Relaxed structures: F-43m BeTe(110) on F-43m InP(110)

1 cell of BeTe(110) on 1 of InP(110), with [1-10] along [1-10]; the film is strained by +4.3% and +4.3% in the plane and −1.6% along its normal. The learned potential PET-MAD placed the film on the substrate, for up to three pairs of terminations. DFT then relaxed up to 6 Å on each side of the interface, with the rest of the substrate held and the rest of the film rigid, and the same atoms of each slab alone.

The strained slab of F-43m BeTe(110) alone (10 Be and 10 Te atoms), relaxed in r2SCAN+rVV10:
20
Lattice="4.162 0 0 0 5.886 0 0 0 32" pbc="T T F"
Te 4.138 1.698 7.103
Be 2.057 2.798 7.702
Be 4.135 0.267 9.093
Te 2.055 4.718 9.135
Te 4.134 1.747 11.095
Be 2.052 3.197 11.103
Be 4.129 0.259 13.054
Te 2.049 4.697 13.053
Te 4.13 1.754 15.017
Be 2.048 3.202 15.018
Be 4.129 0.259 16.982
Te 2.049 4.697 16.981
Te 4.13 1.754 18.946
Be 2.048 3.202 18.947
Be 4.131 0.251 20.896
Te 2.052 4.688 20.904
Te 4.133 1.769 22.866
Be 2.051 3.204 22.907
Be 4.132 5.733 24.298
Te 2.053 4.636 24.897
